Relaxed surfaces of VTiO4 (C2/m)

Miller indices refer to the conventional cell with roughly a = 9.1 Å, b = 5.9 Å, c = 4.6 Å, beta = 91.5°. A slab's termination, or an adsorbate's site, needn't be the most stable one. Unless it was free, the lattice is the bulk crystal's, which may come from another functional.

A (20-1) slab (96 O, 24 Ti and 24 V atoms, net moment 24 μB), relaxed in r2SCAN+U with the first 48 atoms held:
144
Lattice="11.0096 0 0 2.6251 13.9017 0 0 0 23.5882" pbc="T T F"
O 9.358 8.007 5.97
O 4.481 11.502 5.982
O 5.73 2.707 6.123
O 3.314 4.457 6.119
O 11.878 6.213 6.093
O 8.111 0.993 6.175
O 7.086 9.638 6.206
O 13.195 13.132 6.217
V 2.015 5.388 7.017
V 8.335 8.746 7.007
V 9.269 0.16 7.126
O 0.87 3.746 7.136
O 5.632 5.293 7.139
O 3.212 7.006 7.148
V 3.491 12.221 7.055
O 10.731 12.402 7.141
O 1.842 0.022 7.193
O 5.705 0.248 7.204
O 10.454 1.786 7.164
V 6.805 1.935 7.196
O 3.265 1.994 7.158
O 8.042 3.53 7.208
V 4.459 3.624 7.191
O 9.452 5.519 7.185
O 7.06 7.259 7.208
O 11.75 8.728 7.162
O 4.602 9.001 7.168
O 9.343 10.417 7.213
O 2.173 10.701 7.165
O 6.895 12.178 7.151
V 10.689 7.056 7.419
V 5.867 10.508 7.429
Ti 3.777 0.165 7.506
Ti 1.345 1.899 7.481
Ti 9.951 3.635 7.484
Ti 7.518 5.38 7.509
Ti 5.115 7.137 7.48
Ti 2.668 8.855 7.487
Ti 11.265 10.605 7.49
Ti 8.806 12.306 7.489
O 9.336 8.026 8.504
O 4.431 11.519 8.488
O 5.539 2.863 8.586
O 3.166 4.555 8.555
O 11.724 6.329 8.559
O 8.017 1.057 8.651
O 6.746 9.882 8.708
O 12.942 13.274 8.657
O 3.749 0.176 9.288
O 1.289 1.935 9.302
O 9.912 3.661 9.312
O 7.513 5.375 9.315
O 5.06 7.15 9.277
O 2.629 8.868 9.275
O 11.208 10.655 9.309
O 8.819 12.328 9.3
Ti 3.152 4.56 10.339
Ti 7.968 0.99 10.431
Ti 13.059 13.172 10.393
O 6.09 0.938 10.624
V 2.523 1.051 10.591
O 9.997 1.312 10.62
O 3.616 2.666 10.613
V 11.097 2.752 10.586
O 7.612 3.021 10.624
O 1.165 4.32 10.578
V 8.639 4.457 10.581
O 5.075 4.719 10.597
O 9.771 6.066 10.596
V 6.25 6.274 10.584
O 2.656 6.412 10.59
O 7.382 7.905 10.578
V 3.825 7.987 10.583
O 11.259 8.136 10.594
V 12.42 9.714 10.583
O 8.9 9.988 10.607
O 2.542 11.329 10.63
V 9.955 11.394 10.578
O 11.075 13.066 10.64
V 7.581 13.216 10.595
O 3.988 13.386 10.618
Ti 5.499 2.821 10.71
Ti 9.313 7.927 10.655
O 4.933 9.617 10.697
O 6.409 11.658 10.688
Ti 11.756 6.271 10.815
Ti 6.807 9.743 10.805
Ti 4.462 11.542 10.79
O 3.756 0.208 11.928
O 1.29 1.942 11.92
O 9.917 3.676 11.902
O 7.5 5.383 11.89
O 5.046 7.134 11.936
O 2.615 8.835 11.931
O 11.205 10.632 11.895
O 8.832 12.343 11.914
O 9.311 8.015 12.547
O 5.551 2.846 12.578
O 11.735 6.265 12.616
O 12.96 13.344 12.578
O 8.018 1.091 12.734
O 3.036 4.619 12.654
O 6.93 9.739 12.664
O 4.441 11.547 12.704
Ti 3.792 0.188 13.688
Ti 1.345 1.893 13.704
Ti 9.948 3.669 13.699
Ti 7.485 5.372 13.678
Ti 5.087 7.123 13.697
Ti 2.648 8.844 13.691
Ti 11.253 10.608 13.687
Ti 8.836 12.321 13.695
V 9.455 0.056 13.839
O 1.858 0.025 14.007
O 5.75 0.336 14.032
O 3.261 2.038 14.038
O 7.996 3.468 14.032
O 0.855 3.793 14.048
V 2.232 5.231 13.988
O 5.58 5.233 14.023
O 3.126 6.947 14.045
O 7.007 7.213 14.007
V 8.292 8.759 14.007
O 11.74 8.764 14.047
O 9.341 10.491 14.016
O 2.199 10.739 13.991
V 7.1 1.734 14.07
O 10.44 1.786 14.076
V 4.624 3.501 14.105
O 9.408 5.477 14.051
V 10.714 7.03 14.104
O 4.565 8.966 14.062
V 5.882 10.497 14.131
O 6.926 12.234 14.051
O 10.782 12.475 14.066
V 3.465 12.224 14.201
O 5.685 2.738 15.125
O 3.224 4.5 15.117
O 11.786 6.255 15.099
O 9.354 8.004 15.076
O 6.944 9.733 15.149
O 13.266 13.108 15.064
O 8.039 1.067 15.211
O 4.527 11.475 15.232

A (20-1) slab with O2H added as an adsorbate (1 H, 98 O, 24 Ti and 24 V atoms, net moment 23 μB), relaxed in r2SCAN+U with the first 48 atoms held:
147
Lattice="11.0096 0 0 2.6251 13.9017 0 0 0 23.5882" pbc="T T F"
O 9.358 8.007 5.97
O 4.481 11.502 5.982
O 5.73 2.707 6.123
O 3.314 4.457 6.119
O 11.878 6.213 6.093
O 8.111 0.993 6.175
O 7.086 9.638 6.206
O 13.195 13.132 6.217
V 2.015 5.388 7.017
V 8.335 8.746 7.007
V 9.269 0.16 7.126
O 0.87 3.746 7.136
O 5.632 5.293 7.139
O 3.212 7.006 7.148
V 3.491 12.221 7.055
O 10.731 12.402 7.141
O 1.842 0.022 7.193
O 5.705 0.248 7.204
O 10.454 1.786 7.164
V 6.805 1.935 7.196
O 3.265 1.994 7.158
O 8.042 3.53 7.208
V 4.459 3.624 7.191
O 9.452 5.519 7.185
O 7.06 7.259 7.208
O 11.75 8.728 7.162
O 4.602 9.001 7.168
O 9.343 10.417 7.213
O 2.173 10.701 7.165
O 6.895 12.178 7.151
V 10.689 7.056 7.419
V 5.867 10.508 7.429
Ti 3.777 0.165 7.506
Ti 1.345 1.899 7.481
Ti 9.951 3.635 7.484
Ti 7.518 5.38 7.509
Ti 5.115 7.137 7.48
Ti 2.668 8.855 7.487
Ti 11.265 10.605 7.49
Ti 8.806 12.306 7.489
O 9.336 8.026 8.504
O 4.431 11.519 8.488
O 5.539 2.863 8.586
O 3.166 4.555 8.555
O 11.724 6.329 8.559
O 8.017 1.057 8.651
O 6.746 9.882 8.708
O 12.942 13.274 8.657
O 3.735 0.169 9.282
O 1.282 1.953 9.293
O 9.924 3.654 9.317
O 7.495 5.404 9.319
O 5.094 7.132 9.286
O 2.605 8.878 9.288
O 11.224 10.611 9.315
O 8.797 12.311 9.293
Ti 3.071 4.536 10.339
Ti 13.067 13.118 10.387
Ti 7.959 0.956 10.49
O 6.059 0.93 10.593
V 2.495 1.055 10.579
O 9.998 1.245 10.609
O 3.636 2.686 10.589
O 7.59 3.022 10.594
O 1.192 4.366 10.568
V 8.683 4.406 10.629
O 5.148 4.788 10.566
O 9.789 6.109 10.575
V 6.224 6.182 10.563
O 2.663 6.419 10.56
O 7.349 7.844 10.572
V 3.829 7.979 10.579
O 11.307 8.226 10.569
V 12.376 9.664 10.574
O 8.878 9.96 10.571
O 2.492 11.245 10.592
V 9.944 11.407 10.576
O 11.055 12.999 10.591
V 7.547 13.199 10.584
O 3.964 13.354 10.6
V 11.013 2.683 10.652
Ti 5.517 2.755 10.677
Ti 9.247 7.936 10.662
O 4.932 9.592 10.665
O 6.391 11.641 10.673
Ti 11.744 6.218 10.79
Ti 6.814 9.744 10.799
Ti 4.463 11.507 10.802
O 7.487 5.41 11.843
O 3.731 0.207 11.893
O 1.305 1.954 11.874
O 9.922 3.684 11.862
O 5.086 7.113 11.878
O 2.579 8.862 11.876
O 11.2 10.593 11.859
O 8.801 12.319 11.872
O 5.556 2.852 12.545
O 9.288 8.052 12.516
O 8.039 1.005 12.56
O 3.144 4.645 12.589
O 11.753 6.334 12.576
O 6.905 9.743 12.636
O 12.97 13.205 12.553
O 4.434 11.502 12.653
V 9.367 0.096 13.684
Ti 3.755 0.191 13.66
Ti 1.296 1.926 13.708
Ti 7.495 5.387 13.656
Ti 5.077 7.118 13.67
Ti 2.624 8.853 13.669
Ti 11.218 10.614 13.674
Ti 8.797 12.346 13.668
O 10.414 1.754 13.772
O 0.908 3.864 13.752
O 1.811 0.029 13.944
Ti 9.907 3.664 13.942
V 2.212 5.205 13.878
O 5.691 0.292 13.975
V 7.021 1.778 14.034
O 3.244 2.033 14.01
O 7.97 3.544 13.96
O 5.562 5.263 14.002
O 9.383 5.552 13.987
O 3.107 6.965 13.977
O 6.974 7.247 13.991
V 8.262 8.783 14.014
O 11.724 8.765 14.037
O 4.529 8.97 14.021
O 9.312 10.488 14.002
O 2.158 10.734 13.971
O 6.877 12.218 14.01
O 10.741 12.458 13.997
V 4.589 3.517 14.065
V 10.71 7.034 14.095
V 5.822 10.528 14.105
V 3.375 12.292 14.16
O 13.206 13.145 15.02
O 8.075 1.066 15.068
O 5.636 2.765 15.099
O 3.16 4.503 15.065
O 11.772 6.241 15.069
O 9.335 8.015 15.055
O 6.898 9.745 15.111
O 4.468 11.508 15.163
O 10.38 3.411 15.771
O 0.494 2.534 15.954
H 1.053 3.076 16.532

A (20-1) slab with O2H added as an adsorbate (1 H, 98 O, 24 Ti and 24 V atoms, net moment 23 μB), relaxed in r2SCAN+U with the first 48 atoms held:
147
Lattice="11.0096 0 0 2.6251 13.9017 0 0 0 23.5882" pbc="T T F"
O 9.358 8.007 5.97
O 4.481 11.502 5.982
O 5.73 2.707 6.123
O 3.314 4.457 6.119
O 11.878 6.213 6.093
O 8.111 0.993 6.175
O 7.086 9.638 6.206
O 13.195 13.132 6.217
V 2.015 5.388 7.017
V 8.335 8.746 7.007
V 9.269 0.16 7.126
O 0.87 3.746 7.136
O 5.632 5.293 7.139
O 3.212 7.006 7.148
V 3.491 12.221 7.055
O 10.731 12.402 7.141
O 1.842 0.022 7.193
O 5.705 0.248 7.204
O 10.454 1.786 7.164
V 6.805 1.935 7.196
O 3.265 1.994 7.158
O 8.042 3.53 7.208
V 4.459 3.624 7.191
O 9.452 5.519 7.185
O 7.06 7.259 7.208
O 11.75 8.728 7.162
O 4.602 9.001 7.168
O 9.343 10.417 7.213
O 2.173 10.701 7.165
O 6.895 12.178 7.151
V 10.689 7.056 7.419
V 5.867 10.508 7.429
Ti 3.777 0.165 7.506
Ti 1.345 1.899 7.481
Ti 9.951 3.635 7.484
Ti 7.518 5.38 7.509
Ti 5.115 7.137 7.48
Ti 2.668 8.855 7.487
Ti 11.265 10.605 7.49
Ti 8.806 12.306 7.489
O 9.336 8.026 8.504
O 4.431 11.519 8.488
O 5.539 2.863 8.586
O 3.166 4.555 8.555
O 11.724 6.329 8.559
O 8.017 1.057 8.651
O 6.746 9.882 8.708
O 12.942 13.274 8.657
O 3.735 0.169 9.282
O 1.284 1.954 9.293
O 9.923 3.659 9.317
O 7.499 5.407 9.32
O 5.094 7.134 9.287
O 2.604 8.879 9.287
O 11.224 10.614 9.315
O 8.797 12.312 9.293
Ti 3.073 4.538 10.339
Ti 13.061 13.117 10.389
Ti 7.957 0.953 10.49
O 6.056 0.931 10.591
V 2.492 1.055 10.58
O 9.995 1.249 10.605
O 3.636 2.687 10.591
O 7.586 3.023 10.591
O 1.194 4.368 10.568
V 8.68 4.405 10.628
O 5.154 4.787 10.563
O 9.79 6.111 10.574
V 6.225 6.185 10.563
O 2.664 6.422 10.556
O 7.349 7.845 10.572
V 3.827 7.981 10.579
O 11.306 8.229 10.569
V 12.375 9.665 10.573
O 8.878 9.962 10.573
O 2.494 11.248 10.591
V 9.938 11.402 10.576
O 11.056 13.003 10.589
V 7.545 13.199 10.583
O 3.964 13.357 10.602
V 11.012 2.683 10.653
Ti 5.516 2.755 10.679
Ti 9.246 7.932 10.664
O 4.93 9.595 10.665
O 6.392 11.641 10.673
Ti 11.746 6.219 10.785
Ti 6.808 9.743 10.801
Ti 4.461 11.512 10.805
O 7.488 5.412 11.843
O 3.728 0.21 11.891
O 1.298 1.954 11.876
O 9.916 3.685 11.862
O 5.087 7.115 11.876
O 2.578 8.865 11.874
O 11.201 10.598 11.857
O 8.802 12.323 11.871
O 5.561 2.85 12.547
O 9.29 8.053 12.516
O 8.037 1.011 12.557
O 3.163 4.653 12.576
O 11.761 6.342 12.574
O 6.902 9.744 12.635
O 12.963 13.216 12.551
O 4.437 11.503 12.654
V 9.359 0.105 13.683
Ti 3.752 0.195 13.659
Ti 1.291 1.923 13.713
O 0.909 3.883 13.713
Ti 7.49 5.388 13.657
Ti 5.074 7.12 13.669
Ti 2.622 8.855 13.668
Ti 11.215 10.619 13.673
Ti 8.793 12.348 13.668
O 10.413 1.761 13.784
O 1.807 0.033 13.944
Ti 9.907 3.676 13.937
V 2.207 5.209 13.85
O 5.687 0.296 13.973
V 7.014 1.783 14.031
O 3.241 2.036 14.009
O 7.972 3.546 13.965
O 5.56 5.266 14.007
O 9.379 5.558 13.983
O 3.104 6.969 13.969
O 6.971 7.249 13.99
V 8.257 8.787 14.015
O 11.723 8.771 14.039
O 4.526 8.971 14.022
O 9.309 10.491 13.999
O 2.157 10.74 13.968
O 6.873 12.222 14.01
O 10.736 12.462 13.996
V 4.582 3.522 14.066
V 10.708 7.04 14.093
V 5.817 10.532 14.105
V 3.37 12.293 14.165
O 13.208 13.15 15.023
O 8.069 1.066 15.063
O 5.633 2.766 15.097
O 3.141 4.503 15.054
O 11.765 6.244 15.067
O 9.332 8.019 15.055
O 6.896 9.748 15.109
O 4.464 11.51 15.166
O 10.437 3.431 15.757
O 0.597 2.608 15.913
H 1.209 3.247 16.317

A (20-1) slab (96 O, 24 Ti and 24 V atoms, net moment 24 μB), relaxed in r2SCAN+U with the first 48 atoms held:
144
Lattice="11.0096 0 0 2.6251 13.9017 0 0 0 23.5882" pbc="T T F"
O 9.358 8.007 5.97
O 4.481 11.502 5.982
O 5.73 2.707 6.123
O 3.314 4.457 6.119
O 11.878 6.213 6.093
O 8.111 0.993 6.175
O 7.086 9.638 6.206
O 13.195 13.132 6.217
V 2.015 5.388 7.017
V 8.335 8.746 7.007
V 9.269 0.16 7.126
O 0.87 3.746 7.136
O 5.632 5.293 7.139
O 3.212 7.006 7.148
V 3.491 12.221 7.055
O 10.731 12.402 7.141
O 1.842 0.022 7.193
O 5.705 0.248 7.204
O 10.454 1.786 7.164
V 6.805 1.935 7.196
O 3.265 1.994 7.158
O 8.042 3.53 7.208
V 4.459 3.624 7.191
O 9.452 5.519 7.185
O 7.06 7.259 7.208
O 11.75 8.728 7.162
O 4.602 9.001 7.168
O 9.343 10.417 7.213
O 2.173 10.701 7.165
O 6.895 12.178 7.151
V 10.689 7.056 7.419
V 5.867 10.508 7.429
Ti 3.777 0.165 7.506
Ti 1.345 1.899 7.481
Ti 9.951 3.635 7.484
Ti 7.518 5.38 7.509
Ti 5.115 7.137 7.48
Ti 2.668 8.855 7.487
Ti 11.265 10.605 7.49
Ti 8.806 12.306 7.489
O 9.336 8.026 8.504
O 4.431 11.519 8.488
O 5.539 2.863 8.586
O 3.166 4.555 8.555
O 11.724 6.329 8.559
O 8.017 1.057 8.651
O 6.746 9.882 8.708
O 12.942 13.274 8.657
O 3.753 0.17 9.286
O 1.316 1.911 9.284
O 9.915 3.653 9.286
O 7.458 5.433 9.315
O 5.101 7.15 9.294
O 2.618 8.898 9.29
O 11.231 10.623 9.321
O 8.798 12.312 9.299
Ti 3.097 4.532 10.338
Ti 8.02 1.12 10.428
Ti 13.075 13.226 10.393
V 2.524 1.069 10.585
O 3.63 2.695 10.598
V 11.097 2.762 10.597
O 7.543 2.959 10.62
O 1.21 4.399 10.577
V 8.712 4.534 10.583
O 5.141 4.806 10.595
V 6.216 6.191 10.574
O 9.831 6.163 10.576
O 2.693 6.434 10.58
O 7.367 7.863 10.599
V 3.847 7.998 10.586
O 11.336 8.257 10.591
V 12.412 9.708 10.579
O 8.879 9.971 10.599
O 2.493 11.267 10.63
V 10.013 11.495 10.589
O 11.035 12.989 10.631
V 7.57 13.213 10.596
O 3.98 13.36 10.613
O 6.076 0.908 10.65
O 9.938 1.192 10.654
Ti 5.575 2.735 10.706
Ti 9.264 7.997 10.65
O 4.949 9.613 10.686
O 6.391 11.657 10.699
Ti 11.775 6.263 10.808
Ti 6.869 9.774 10.807
Ti 4.46 11.507 10.79
O 3.745 0.213 11.925
O 1.308 1.926 11.95
O 7.469 5.423 11.883
O 5.094 7.128 11.909
O 2.604 8.866 11.897
O 11.217 10.604 11.891
O 8.811 12.323 11.923
O 9.915 3.662 11.952
O 5.511 2.877 12.559
O 11.744 6.298 12.602
O 9.329 8.027 12.552
O 12.962 13.286 12.598
O 3.045 4.621 12.656
O 6.934 9.741 12.664
O 4.428 11.528 12.696
O 8.022 1.068 12.774
Ti 3.791 0.19 13.688
Ti 1.344 1.888 13.711
Ti 9.94 3.652 13.709
Ti 7.486 5.372 13.675
Ti 5.095 7.117 13.689
Ti 2.647 8.843 13.683
Ti 11.253 10.6 13.694
Ti 8.829 12.319 13.702
V 9.46 0.042 13.838
O 1.866 0.004 14.016
O 5.749 0.328 14.04
O 7.973 3.47 14.038
V 2.222 5.217 13.989
O 5.569 5.244 14.024
O 9.391 5.487 14.042
O 3.13 6.956 14.021
O 7 7.218 14.017
V 8.297 8.761 14.012
O 11.747 8.756 14.048
O 4.563 8.963 14.039
O 9.345 10.482 14.023
O 2.197 10.722 14.003
V 7.109 1.728 14.107
O 10.442 1.766 14.085
O 3.268 2.026 14.056
V 4.614 3.501 14.099
O 0.863 3.794 14.051
V 10.703 7.026 14.093
V 5.881 10.495 14.129
O 6.923 12.227 14.052
O 10.782 12.46 14.069
V 3.468 12.23 14.203
O 5.681 2.738 15.118
O 3.222 4.506 15.12
O 11.785 6.249 15.081
O 9.353 7.999 15.08
O 6.939 9.729 15.149
O 13.268 13.097 15.077
O 4.528 11.463 15.226
O 8.038 1.064 15.252
